Relaxed surfaces of CsSr4N8 (Fmmm)

Miller indices refer to the conventional cell with roughly a = 5.4 Å, b = 6.3 Å, c = 28.6 Å. A slab's termination, or an adsorbate's site, needn't be the most stable one. Unless it was free, the lattice is the bulk crystal's, which may come from another functional.

A (001) slab (2 Cs, 16 N and 8 Sr atoms), relaxed in r2SCAN+rVV10 with the first 12 atoms held:
26
Lattice="5.3781 0 0 0 6.2863 0 0 0 30.8362" pbc="T T F"
Sr 0 0 14.081
N 2.689 0.631 14.071
N 0 2.512 14.071
Sr 2.689 3.143 14.081
N 0 3.775 14.071
N 2.689 5.655 14.071
Sr 2.689 0 16.755
N 0 0.631 16.765
N 2.689 2.512 16.765
Sr 0 3.143 16.755
N 2.689 3.775 16.765
N 0 5.655 16.765
Cs 2.689 3.143 8.158
N 2.689 2.516 11.321
N 2.689 3.771 11.321
Sr 2.689 0 11.436
N 0 0.619 11.41
N 0 5.667 11.41
Sr 0 3.143 11.487
Sr 0 0 19.349
N 0 2.524 19.426
Sr 2.689 3.143 19.4
N 0 3.763 19.426
N 2.689 0.628 19.515
N 2.689 5.659 19.515
Cs 2.689 0 22.677

A (100) slab (8 Cs, 64 N and 32 Sr atoms), relaxed in r2SCAN+rVV10:
104
Lattice="6.2863 0 0 0 28.9124 0 0 0 24.4471" pbc="T T F"
Cs 0 0 7.244
Cs 3.143 14.456 7.245
N 0.618 3.198 8.189
N 5.668 3.198 8.189
N 2.516 5.899 8.191
N 3.77 5.899 8.191
N 0.627 8.557 8.191
N 5.66 8.557 8.191
N 2.525 11.259 8.188
N 3.761 11.259 8.188
N 2.525 17.654 8.188
N 3.761 17.654 8.188
N 0.627 20.355 8.191
N 5.66 20.355 8.191
N 2.516 23.013 8.191
N 3.77 23.013 8.191
N 0.618 25.715 8.189
N 5.668 25.715 8.189
Sr 3.143 3.344 8.311
Sr 0 5.889 8.264
Sr 3.143 8.567 8.264
Sr 0 11.112 8.311
Sr 0 17.8 8.311
Sr 3.143 20.346 8.264
Sr 0 23.023 8.264
Sr 3.143 25.569 8.311
Cs 3.143 0 10.691
Cs 0 14.456 10.691
Sr 0 3.237 10.871
N 2.514 3.175 10.877
N 3.772 3.175 10.877
N 0.634 5.87 10.868
Sr 3.143 5.894 10.902
N 5.652 5.87 10.868
Sr 0 8.562 10.902
N 2.509 8.586 10.868
N 3.777 8.586 10.868
Sr 3.143 11.219 10.871
N 0.629 11.281 10.877
N 5.657 11.281 10.877
N 0.629 17.631 10.877
N 5.657 17.631 10.877
Sr 3.143 17.693 10.871
Sr 0 20.35 10.902
N 2.509 20.327 10.868
N 3.777 20.327 10.868
N 0.634 23.042 10.868
Sr 3.143 23.019 10.902
N 5.652 23.042 10.868
Sr 0 25.676 10.871
N 2.514 25.737 10.877
N 3.772 25.737 10.877
Sr 0 5.894 13.545
Sr 3.143 8.562 13.545
Sr 3.143 20.35 13.545
Sr 0 23.019 13.545
N 0.629 3.175 13.57
Sr 3.143 3.237 13.576
N 5.657 3.175 13.57
N 2.509 5.87 13.58
N 3.777 5.87 13.58
N 0.634 8.586 13.58
N 5.652 8.586 13.58
Sr 0 11.219 13.576
N 2.514 11.281 13.57
N 3.772 11.281 13.57
N 2.514 17.631 13.57
N 3.772 17.631 13.57
Sr 0 17.693 13.576
N 0.634 20.327 13.58
N 5.652 20.327 13.58
N 2.509 23.042 13.58
N 3.777 23.042 13.58
N 0.629 25.737 13.57
Sr 3.143 25.676 13.576
N 5.657 25.737 13.57
Cs 0 0 13.756
Cs 3.143 14.456 13.756
Sr 0 3.344 16.136
Sr 3.143 11.112 16.136
Sr 3.143 17.8 16.136
Sr 0 25.569 16.136
Sr 3.143 5.889 16.183
Sr 0 8.567 16.183
Sr 0 20.346 16.183
Sr 3.143 23.023 16.183
N 2.525 3.198 16.259
N 3.761 3.198 16.259
N 0.627 5.899 16.257
N 5.66 5.899 16.257
N 2.516 8.557 16.257
N 3.77 8.557 16.257
N 0.618 11.258 16.259
N 5.668 11.258 16.259
N 0.618 17.654 16.259
N 5.668 17.654 16.259
N 2.516 20.355 16.257
N 3.77 20.355 16.257
N 0.627 23.013 16.257
N 5.66 23.013 16.257
N 2.525 25.715 16.259
N 3.761 25.715 16.259
Cs 3.143 0 17.203
Cs 0 14.456 17.203

A (010) slab (4 Cs, 32 N and 16 Sr atoms), relaxed in r2SCAN+rVV10:
52
Lattice="5.3781 0 0 -2.689 14.4562 0 0 0 27.0725" pbc="T T F"
Cs 0 0 7.644
N 0 3.277 8.204
N 2.689 5.887 8.214
N 0 8.569 8.214
N 2.689 11.179 8.204
Sr 2.689 3.303 8.926
Sr 0 5.909 8.883
Sr 2.689 8.547 8.883
Sr 0 11.154 8.926
N 0 3.173 9.451
N 2.689 5.888 9.485
N 0 8.568 9.485
N 2.689 11.283 9.451
N 2.689 3.205 11.34
N 0 5.868 11.306
N 2.689 8.588 11.306
N 0 11.251 11.34
Cs 2.689 0 11.723
Sr 0 3.254 11.958
Sr 2.689 5.895 11.976
Sr 0 8.561 11.976
Sr 2.689 11.202 11.958
N 2.689 3.173 12.591
N 0 5.865 12.57
N 2.689 8.591 12.57
N 0 11.283 12.591
N 0 3.173 14.483
N 2.689 5.865 14.504
N 0 8.591 14.504
N 2.689 11.283 14.483
Sr 2.689 3.254 15.116
Sr 0 5.895 15.098
Sr 2.689 8.561 15.098
Sr 0 11.202 15.116
Cs 0 0 15.354
N 0 3.205 15.734
N 2.689 11.251 15.734
N 2.689 5.868 15.768
N 0 8.588 15.768
N 2.689 3.172 17.622
N 0 5.887 17.589
N 2.689 8.569 17.589
N 0 11.284 17.622
Sr 0 3.301 18.148
Sr 2.689 11.155 18.148
Sr 2.689 5.909 18.192
Sr 0 8.547 18.192
N 2.689 3.275 18.868
N 0 5.886 18.86
N 2.689 8.57 18.86
N 0 11.181 18.868
Cs 2.689 0 19.437

A (101) slab (4 Cs, 32 N and 16 Sr atoms, net moment 0.1 μB), relaxed in r2SCAN+rVV10 with the first 22 atoms held:
52
Lattice="6.2863 0 0 0 14.7042 0 0 0 26.3752" pbc="T T F"
N 2.517 2.624 11.413
N 3.769 2.624 11.413
Sr 0 2.739 11.435
N 0.631 5.29 11.909
Sr 3.143 5.3 11.911
N 5.655 5.29 11.909
Sr 0 7.929 12.4
N 2.512 7.938 12.402
N 3.775 7.938 12.402
Sr 3.143 10.49 12.876
N 0.626 10.605 12.898
N 5.661 10.605 12.898
Cs 0 13.721 13.477
N 0.626 2.132 14.057
N 5.661 2.132 14.057
Sr 3.143 2.247 14.078
Sr 0 4.808 14.555
N 2.512 4.799 14.553
N 3.775 4.799 14.553
N 0.631 7.447 15.046
Sr 3.143 7.437 15.044
N 5.655 7.447 15.046
Cs 0 1.065 6.72
N 0.622 3.246 8.815
N 5.664 3.246 8.815
Sr 3.143 3.338 8.923
Sr 0 5.826 9.342
N 2.516 5.856 9.275
N 3.77 5.856 9.275
N 0.627 8.446 9.755
Sr 3.143 8.436 9.826
N 5.66 8.446 9.755
Cs 3.143 14.173 10.219
Sr 0 10.935 10.339
N 2.524 11.051 10.282
N 3.763 11.051 10.282
Sr 0 10.033 15.56
N 2.514 10.123 15.587
N 3.772 10.123 15.587
Sr 0 1.801 16.603
N 2.523 1.675 16.691
N 3.763 1.675 16.691
Cs 3.143 13.25 16.911
Sr 3.143 4.305 17.127
N 0.627 4.284 17.199
N 5.659 4.284 17.199
Sr 0 6.903 17.61
N 2.513 6.884 17.678
N 3.773 6.884 17.678
Sr 3.143 9.366 18.032
N 0.614 9.493 18.177
N 5.672 9.493 18.177

A (102) slab (10 Cs, 80 N and 40 Sr atoms), relaxed in r2SCAN+rVV10 with the first 50 atoms held:
130
Lattice="6.2863 0 0 0 30.8484 0 0 0 29.2915" pbc="T T F"
Sr 0 10.84 12.592
N 2.512 10.85 12.595
N 3.775 10.85 12.595
N 0.631 26.274 12.595
Sr 3.143 26.264 12.592
N 5.655 26.274 12.595
N 0.626 4.846 13.231
N 5.661 4.846 13.231
N 2.517 20.27 13.231
N 3.769 20.27 13.231
Sr 3.143 4.955 13.271
Sr 0 20.379 13.271
Sr 3.143 13.282 13.5
N 0.626 13.391 13.541
N 5.661 13.391 13.541
Sr 0 28.706 13.5
N 2.517 28.816 13.541
N 3.769 28.816 13.541
Sr 0 7.397 14.18
N 2.512 7.388 14.176
N 3.775 7.388 14.176
N 0.631 22.812 14.176
Sr 3.143 22.821 14.18
N 5.655 22.812 14.176
Cs 3.143 0.938 14.646
Cs 0 16.362 14.646
N 0.631 9.912 15.115
Sr 3.143 9.903 15.112
N 5.655 9.912 15.115
Sr 0 25.327 15.112
N 2.512 25.336 15.115
N 3.775 25.336 15.115
N 2.517 3.908 15.751
N 3.769 3.908 15.751
Sr 0 4.017 15.792
N 0.626 19.332 15.751
N 5.661 19.332 15.751
Sr 3.143 19.442 15.792
Sr 0 12.344 16.02
Sr 3.143 27.769 16.02
N 2.517 12.454 16.061
N 3.769 12.454 16.061
N 0.626 27.878 16.061
N 5.661 27.878 16.061
N 0.631 6.45 16.696
N 5.655 6.45 16.696
Sr 3.143 6.459 16.7
Sr 0 21.883 16.7
N 2.512 21.874 16.696
N 3.775 21.874 16.696
N 0.613 6.863 8.226
N 5.673 6.863 8.226
N 2.53 22.287 8.226
N 3.757 22.287 8.226
Sr 3.143 6.987 8.394
Sr 0 22.412 8.394
Cs 3.143 3.215 8.784
Cs 0 18.64 8.783
Sr 0 9.319 9.231
N 2.513 9.349 9.174
N 3.773 9.349 9.174
Sr 3.143 24.743 9.231
N 0.63 24.774 9.174
N 5.656 24.774 9.174
N 0.627 11.816 10.08
Sr 3.143 11.787 10.142
N 5.66 11.816 10.08
Sr 0 27.211 10.143
N 2.517 27.241 10.08
N 3.77 27.241 10.08
N 2.513 5.79 10.676
N 3.774 5.79 10.676
Sr 0 5.9 10.723
N 0.63 21.214 10.676
N 5.656 21.214 10.676
Sr 3.143 21.324 10.723
N 2.525 14.285 11.04
N 3.761 14.285 11.04
N 0.618 29.709 11.041
N 5.668 29.709 11.041
Sr 0 14.161 11.08
Sr 3.143 29.586 11.08
N 0.634 8.333 11.658
Sr 3.143 8.346 11.69
N 5.653 8.333 11.658
Sr 0 23.771 11.69
N 2.509 23.757 11.658
N 3.777 23.757 11.658
Cs 0 1.883 11.81
Cs 3.143 17.307 11.81
Cs 3.143 15.417 17.482
Cs 0 30.841 17.482
Sr 0 8.953 17.601
N 2.509 8.967 17.634
N 3.777 8.967 17.634
N 0.634 24.391 17.634
Sr 3.143 24.377 17.601
N 5.653 24.391 17.634
Sr 3.143 3.138 18.212
Sr 0 18.562 18.212
N 0.618 3.015 18.251
N 5.668 3.015 18.251
N 2.525 18.439 18.251
N 3.761 18.439 18.251
Sr 3.143 11.399 18.568
N 0.63 11.509 18.616
N 5.656 11.509 18.616
Sr 0 26.824 18.568
N 2.513 26.933 18.616
N 3.774 26.933 18.616
Sr 0 5.513 19.149
Sr 3.143 20.937 19.149
N 2.517 5.483 19.211
N 3.77 5.483 19.211
N 0.627 20.907 19.211
N 5.66 20.907 19.211
N 0.63 7.95 20.117
N 5.656 7.95 20.117
Sr 3.143 7.98 20.061
Sr 0 23.405 20.061
N 2.513 23.374 20.118
N 3.773 23.374 20.118
Cs 0 14.084 20.508
Cs 3.143 29.509 20.508
Sr 0 10.312 20.897
Sr 3.143 25.737 20.897
N 2.53 10.436 21.066
N 3.757 10.436 21.066
N 0.613 25.86 21.066
N 5.673 25.86 21.066

A (111) slab (6 Cs, 48 N and 24 Sr atoms), relaxed in r2SCAN+rVV10:
78
Lattice="8.273 0 0 1.7481 14.5999 0 0 0 27.686" pbc="T T F"
Sr 2.384 3.21 8.278
Sr 6.521 3.21 8.278
N 1.866 5.795 8.316
N 6.003 5.794 8.316
N 2.802 5.631 9.108
N 6.939 5.631 9.108
N 1.925 10.853 9.131
N 6.062 10.852 9.132
Cs 2.559 13.961 9.076
Cs 6.696 13.959 9.076
Sr 2.467 8.248 9.163
Sr 6.604 8.248 9.164
N 4.288 2.79 9.706
N 8.424 2.79 9.706
N 2.84 10.811 9.916
N 6.977 10.81 9.917
N 1.117 2.588 10.494
N 5.253 2.588 10.494
N 4.333 8.074 10.6
N 8.469 8.074 10.6
Sr 4.721 5.342 10.685
Sr 8.857 5.342 10.685
N 1.156 7.949 11.43
N 5.292 7.95 11.43
Sr 4.754 10.552 11.538
Sr 8.891 10.552 11.538
Sr 3.03 2.376 12.121
Sr 7.167 2.376 12.121
N 2.519 5.038 12.256
N 6.655 5.038 12.256
N 3.491 4.905 13.049
N 7.627 4.905 13.049
Sr 3.042 7.661 13.047
Sr 7.179 7.661 13.047
N 2.55 10.393 13.14
N 6.686 10.393 13.14
N 0.8 2.043 13.752
N 4.937 2.043 13.752
Cs 3.029 13.456 13.843
Cs 7.165 13.456 13.843
N 3.509 10.27 13.934
N 7.645 10.27 13.934
N 1.759 1.919 14.546
N 5.896 1.919 14.546
Sr 1.267 4.651 14.639
Sr 5.403 4.651 14.639
N 4.955 7.407 14.637
N 9.091 7.407 14.637
N 1.79 7.274 15.43
N 5.927 7.274 15.43
Sr 1.279 9.936 15.565
Sr 5.415 9.936 15.565
Sr 3.692 1.76 16.147
Sr 7.828 1.76 16.148
N 3.154 4.363 16.256
N 7.29 4.363 16.256
Sr 3.725 6.97 17.001
Sr 7.861 6.97 17.001
N 4.113 4.239 17.086
N 8.249 4.238 17.086
N 3.193 9.724 17.192
N 7.329 9.724 17.192
N 1.47 1.502 17.77
N 5.606 1.502 17.769
N 4.158 9.522 17.98
N 8.294 9.522 17.98
Sr 1.842 4.064 18.522
Sr 5.978 4.064 18.522
N 2.384 1.46 18.555
N 6.52 1.46 18.554
N 1.507 6.681 18.578
N 5.643 6.681 18.578
Cs 3.498 12.951 18.61
Cs 7.635 12.953 18.61
N 2.443 6.518 19.37
N 6.58 6.518 19.37
Sr 1.925 9.102 19.408
Sr 6.062 9.102 19.408

A (101) slab (8 Cs, 64 N and 32 Sr atoms), relaxed in r2SCAN+rVV10 with the first 38 atoms held:
104
Lattice="6.2863 0 0 0 29.4084 0 0 0 26.9761" pbc="T T F"
Sr 0 8.912 11.82
N 2.512 8.922 11.822
N 3.775 8.922 11.822
Sr 0 23.616 11.82
N 2.512 23.626 11.822
N 3.775 23.626 11.822
Sr 3.143 11.474 12.297
N 0.626 11.588 12.318
N 5.661 11.588 12.318
Sr 3.143 26.178 12.297
N 0.626 26.292 12.318
N 5.661 26.292 12.318
Cs 0 0 12.898
Cs 0 14.704 12.898
N 0.626 3.116 13.477
N 5.661 3.116 13.477
Sr 3.143 3.231 13.499
N 0.626 17.82 13.477
N 5.661 17.82 13.477
Sr 3.143 17.935 13.499
Sr 0 5.792 13.975
N 2.512 5.782 13.973
N 3.775 5.782 13.973
Sr 0 20.496 13.975
N 2.512 20.486 13.973
N 3.775 20.486 13.973
N 0.631 8.43 14.466
Sr 3.143 8.42 14.464
N 5.655 8.43 14.466
N 0.631 23.134 14.466
Sr 3.143 23.125 14.464
N 5.655 23.134 14.466
Sr 0 10.982 14.941
Sr 0 25.686 14.941
N 2.517 11.096 14.962
N 3.769 11.096 14.962
N 2.517 25.801 14.962
N 3.769 25.801 14.962
N 0.614 4.248 8.201
N 5.672 4.248 8.201
Sr 3.143 4.379 8.35
N 2.533 21.585 8.616
N 3.754 21.585 8.616
N 2.513 6.86 8.706
N 3.773 6.86 8.706
Sr 0 6.839 8.771
Sr 0 21.702 8.787
N 0.627 9.463 9.184
N 5.659 9.463 9.184
N 0.634 24.169 9.196
N 5.652 24.169 9.196
Sr 3.143 9.436 9.254
Cs 3.143 15.364 9.32
Sr 3.143 24.167 9.252
Cs 3.143 0.509 9.463
N 2.525 12.087 9.681
N 3.761 12.087 9.681
N 2.524 26.798 9.698
N 3.763 26.798 9.698
Sr 0 11.945 9.778
Sr 0 26.642 9.779
N 2.515 3.607 10.792
N 3.772 3.607 10.792
Sr 0 3.693 10.815
N 2.529 18.245 10.862
N 3.758 18.245 10.862
Sr 0 18.357 11.007
N 0.639 20.938 11.234
Sr 3.143 20.911 11.21
N 5.647 20.938 11.234
N 0.634 6.272 11.326
N 5.653 6.272 11.326
Sr 3.143 6.298 11.357
Cs 3.143 14.166 15.522
Sr 0 2.82 16.046
N 2.524 2.707 16.105
N 3.763 2.707 16.105
N 2.508 17.362 16.178
N 3.779 17.362 16.178
Sr 0 17.458 16.249
Cs 3.143 28.985 16.179
Sr 3.143 20.033 16.511
N 0.627 5.316 16.629
Sr 3.143 5.325 16.555
N 5.66 5.316 16.629
N 0.624 20.021 16.614
N 5.662 20.021 16.614
Sr 0 7.937 17.039
Sr 0 22.623 17.044
N 2.516 7.927 17.111
N 3.77 7.927 17.111
N 2.516 22.591 17.104
N 3.77 22.591 17.104
Sr 3.143 10.466 17.452
Sr 3.143 25.106 17.454
N 0.619 10.539 17.592
N 5.667 10.539 17.592
N 0.622 25.204 17.564
N 5.664 25.204 17.564
Sr 3.143 16.44 18.482
N 0.608 16.425 18.671
N 5.679 16.425 18.671
Cs 0 13.288 19.184
Cs 0 27.384 19.661

A (115) slab (8 Cs, 64 N and 32 Sr atoms), relaxed in r2SCAN+rVV10:
104
Lattice="8.273 0 0 0.4675 17.702 0 0 0 29.7293" pbc="T T F"
Cs 1.154 15.98 7.571
Sr 4.168 4.973 8.513
Sr 8.261 4.952 8.537
Sr 2.422 1.665 8.593
Sr 6.52 1.662 8.583
N 1.374 10.468 9.444
N 0.184 0.629 9.639
N 6.044 4.048 9.554
N 1.917 4.054 9.597
N 3.511 7.226 9.645
N 4.313 0.678 9.746
N 7.713 7.235 9.698
N 5.384 10.717 9.805
N 2.221 10.048 10.075
N 1.156 0.118 10.268
N 7.037 3.528 10.268
N 2.89 3.568 10.297
N 4.418 6.777 10.325
N 5.276 0.175 10.36
N 0.356 6.773 10.363
N 6.299 10.257 10.358
Cs 5.989 13.514 10.756
Cs 1.877 13.161 11.221
Sr 4.149 9.032 11.481
Sr 8.215 9.049 11.527
Sr 0.622 2.589 11.578
Sr 4.808 2.623 11.597
Sr 6.426 5.75 11.632
Sr 2.267 5.795 11.683
Sr 3.519 16.979 11.665
Sr 7.694 16.975 11.657
N 2.561 1.58 12.909
N 6.702 1.587 12.922
N 6.038 8.224 12.867
N 1.887 8.256 12.86
N 1.306 15.86 12.892
N 5.431 15.863 12.872
N 4.239 4.91 13.004
N 8.366 4.9 12.984
N 2.838 7.786 13.525
N 6.994 7.773 13.54
N 2.257 15.355 13.526
N 6.386 15.356 13.495
N 3.529 1.094 13.554
N 7.666 1.08 13.556
N 1.069 4.431 13.637
N 5.21 4.436 13.659
Cs 6.522 10.71 14.743
Sr 1.305 0.101 14.843
Sr 5.439 0.104 14.847
Sr 0.61 6.761 14.847
Sr 3.002 3.437 14.904
Sr 7.135 3.44 14.907
Sr 4.741 6.78 14.852
Sr 4.165 14.462 14.9
Sr 8.298 14.481 14.905
Cs 2.382 10.533 15.01
N 3.697 16.808 16.09
N 7.839 16.812 16.114
N 4.911 2.448 16.197
N 0.774 2.461 16.193
N 6.65 5.887 16.224
N 1.913 13.469 16.214
N 6.068 13.458 16.226
N 2.521 5.888 16.257
N 4.668 16.334 16.746
N 1.738 1.954 16.828
N 5.879 1.961 16.842
N 0.542 16.343 16.767
N 3.476 5.38 16.881
N 7.601 5.381 16.857
N 2.869 13.018 16.887
N 7.02 12.988 16.891
Sr 1.214 4.267 18.093
Sr 5.388 4.264 18.087
Sr 6.641 15.448 18.067
Sr 2.482 15.493 18.119
Sr 3.632 0.918 18.153
Sr 7.818 0.953 18.173
Sr 0.691 12.197 18.229
Sr 4.76 12.21 18.272
Cs 7.031 8.076 18.527
Cs 2.921 7.733 18.996
N 3.165 3.364 19.391
N 2.606 10.991 19.398
N 4.492 14.466 19.425
N 8.552 14.473 19.389
N 1.403 0.012 19.483
N 7.285 3.423 19.483
N 6.017 17.675 19.454
N 6.69 11.182 19.666
N 4.128 2.862 20.005
N 3.518 10.529 19.952
N 8.256 2.912 20.113
N 1.194 14.012 20.055
N 5.4 14.019 20.105
N 2.863 17.195 20.197
N 6.99 17.192 20.154
N 7.54 10.755 20.291
Sr 1.921 1.879 21.168
Sr 6.018 1.878 21.159
Sr 0.646 16.293 21.216
Sr 4.739 16.27 21.239
Cs 7.759 5.267 22.176

A (212) slab (10 Cs, 80 N and 40 Sr atoms, net moment 1.9 μB), relaxed in r2SCAN+rVV10 with the first 50 atoms held:
130
Lattice="13.6746 0 0 1.0576 14.6661 0 0 0 28.9001" pbc="T T F"
N 10.591 9.661 12.151
N 2.597 12.417 12.181
N 5.487 4.207 12.331
Sr 3.173 9.693 12.397
Cs 6.063 1.042 12.622
N 3.753 7.006 12.605
N 9.429 9.744 12.64
Sr 10.01 7.057 12.848
N 7.696 12.543 12.914
N 10.585 4.333 13.064
N 2.592 7.089 13.094
Sr 13.958 12.469 13.176
Sr 3.173 4.489 13.287
N 0.863 9.869 13.369
N 6.545 12.625 13.399
N 9.435 4.416 13.549
Sr 7.12 9.901 13.615
Cs 10.01 1.25 13.841
N 7.701 7.214 13.823
N 13.377 9.953 13.859
Sr 13.958 7.266 14.066
N 11.643 12.751 14.133
N 0.858 4.541 14.282
N 6.54 7.298 14.313
Sr 4.23 12.677 14.395
Sr 7.12 4.698 14.505
N 4.811 10.077 14.587
N 10.492 12.834 14.618
N 13.382 4.624 14.768
Sr 11.068 10.109 14.834
N 11.648 7.422 15.042
Cs 0.283 1.459 15.059
N 3.65 10.161 15.077
Sr 4.23 7.474 15.285
N 1.916 12.959 15.351
N 4.806 4.75 15.501
N 10.487 7.506 15.531
Sr 8.178 12.886 15.613
Sr 11.068 4.906 15.724
N 8.758 10.286 15.806
N 14.44 13.042 15.836
N 3.655 4.833 15.986
Sr 1.34 10.318 16.052
Cs 4.23 1.667 16.278
N 1.921 7.631 16.26
N 7.597 10.369 16.296
Sr 8.178 7.682 16.503
N 5.863 13.168 16.569
N 8.753 4.958 16.719
N 0.76 7.715 16.75
Cs 8.078 14.35 7.894
Sr 11.752 11.511 8.458
N 12.359 8.982 8.601
Sr 4.9 8.83 8.893
N 11.183 9.067 9.017
N 5.559 6.28 9.07
Sr 11.694 6.479 9.287
N 9.519 11.847 9.344
N 12.333 3.914 9.442
Cs 11.175 0.881 9.473
N 4.379 6.369 9.472
Sr 2.036 11.724 9.635
N 7.212 2.32 9.7
Sr 5.092 3.794 9.816
N 2.704 9.157 9.764
N 8.376 11.945 9.806
N 8.233 1.705 9.917
N 11.2 3.938 9.904
Sr 8.942 9.273 10.033
N 9.506 6.617 10.206
N 1.565 9.273 10.274
N 13.454 12.05 10.446
Sr 2.125 6.602 10.47
Cs 1.879 0.88 10.679
N 2.749 3.917 10.666
N 8.382 6.704 10.721
N 6.601 9.414 10.841
Sr 6.084 12.032 10.849
Sr 8.93 4.108 10.914
N 12.307 12.194 10.939
N 1.619 4.008 11.145
Sr 12.91 9.436 11.213
N 13.449 6.747 11.308
N 5.449 9.523 11.379
Sr 6.067 6.836 11.67
N 3.731 12.31 11.657
N 12.301 6.85 11.847
N 6.665 4.159 11.904
Sr 10.01 12.273 11.973
Sr 12.913 4.236 12.068
Sr 12.111 13.141 16.831
Sr 1.339 5.103 16.927
N 4.686 13.214 16.998
N 12.723 10.525 17.053
N 7.621 5.062 17.244
Sr 5.283 10.535 17.232
N 5.905 7.848 17.526
N 11.574 10.627 17.593
Sr 12.118 7.933 17.684
N 9.73 13.366 17.757
N 12.722 5.178 17.943
Sr 5.263 5.345 18.047
Sr 2.419 13.27 17.987
N 4.75 7.959 18.061
Cs 8.418 1.82 18.242
N 2.967 10.674 18.179
N 8.6 13.454 18.237
N 11.574 5.326 18.442
Sr 9.225 10.774 18.429
N 9.787 8.099 18.63
N 1.842 10.761 18.694
Sr 2.41 8.107 18.865
N 2.062 0.997 19.005
N 13.822 13.444 19
N 2.969 5.433 19.094
N 8.651 8.215 19.14
Sr 6.258 13.571 19.085
N 3.086 0.386 19.211
Sr 9.323 5.638 19.272
Cs 12.783 1.87 19.378
N 6.974 11 19.429
N 12.69 13.464 19.46
N 1.833 5.522 19.571
Sr 13.329 10.895 19.611
N 5.794 11.083 19.834
N 13.848 8.31 19.884
Sr 6.45 8.538 20.009
N 12.671 8.385 20.298
Sr 13.256 5.856 20.418
Cs 3.279 3.034 21.012

A (103) slab (6 Cs, 48 N and 24 Sr atoms, net moment 0.2 μB), relaxed in r2SCAN+rVV10 with the first 39 atoms held:
78
Lattice="6.2863 0 0 0 16.5548 0 0 0 32.0765" pbc="T T F"
N 2.517 6.699 12.886
N 3.769 6.699 12.886
Sr 0 6.801 12.943
N 0.631 12.729 13.172
Sr 3.143 12.721 13.167
N 5.655 12.729 13.172
Cs 0 2.621 13.69
N 0.631 9.067 14.208
Sr 3.143 9.076 14.213
N 5.655 9.067 14.208
Sr 0 14.996 14.437
N 2.517 15.098 14.494
N 3.769 15.098 14.494
N 0.626 5.388 15.235
N 5.661 5.388 15.235
Sr 3.143 5.49 15.291
Sr 0 11.41 15.516
N 2.512 11.419 15.52
N 3.775 11.419 15.52
Cs 3.143 1.31 16.038
Sr 0 7.765 16.561
N 2.512 7.757 16.556
N 3.775 7.757 16.556
Sr 3.143 13.685 16.785
N 0.626 13.787 16.842
N 5.661 13.787 16.842
N 2.517 4.078 17.583
N 3.769 4.078 17.583
Sr 0 4.18 17.639
N 0.631 10.109 17.869
Sr 3.143 10.1 17.864
N 5.655 10.109 17.869
Cs 0 0 18.386
N 0.631 6.446 18.904
N 5.655 6.446 18.904
Sr 3.143 6.455 18.909
Sr 0 12.375 19.133
N 2.517 12.477 19.19
N 3.769 12.477 19.19
Cs 0 5.797 8.236
N 2.53 9.481 8.244
N 3.757 9.481 8.244
Sr 0 9.586 8.429
N 0.63 11.792 9.571
Sr 3.143 11.75 9.62
N 5.656 11.792 9.571
N 0.63 8.046 10.495
N 5.657 8.046 10.495
Sr 3.143 8.142 10.562
N 2.516 14.085 10.842
N 3.77 14.085 10.842
Sr 0 14.047 10.9
Cs 3.143 4.096 11.079
Sr 0 10.402 11.899
N 2.509 10.393 11.863
N 3.777 10.393 11.863
Sr 3.143 16.23 12.203
N 0.618 16.397 12.176
N 5.669 16.397 12.176
N 0.617 2.818 19.915
N 5.669 2.818 19.915
Sr 3.143 2.957 19.904
Sr 0 8.767 20.173
N 2.508 8.765 20.199
N 3.779 8.765 20.199
Sr 0 5.167 21.199
N 2.516 5.125 21.256
N 3.77 5.125 21.256
Cs 3.143 14.797 21.387
Sr 3.143 10.993 21.459
N 0.627 11.124 21.486
N 5.66 11.124 21.486
N 0.628 7.452 22.545
Sr 3.143 7.477 22.486
N 5.658 7.452 22.545
Sr 0 9.752 23.626
N 2.527 9.784 23.802
N 3.759 9.784 23.802
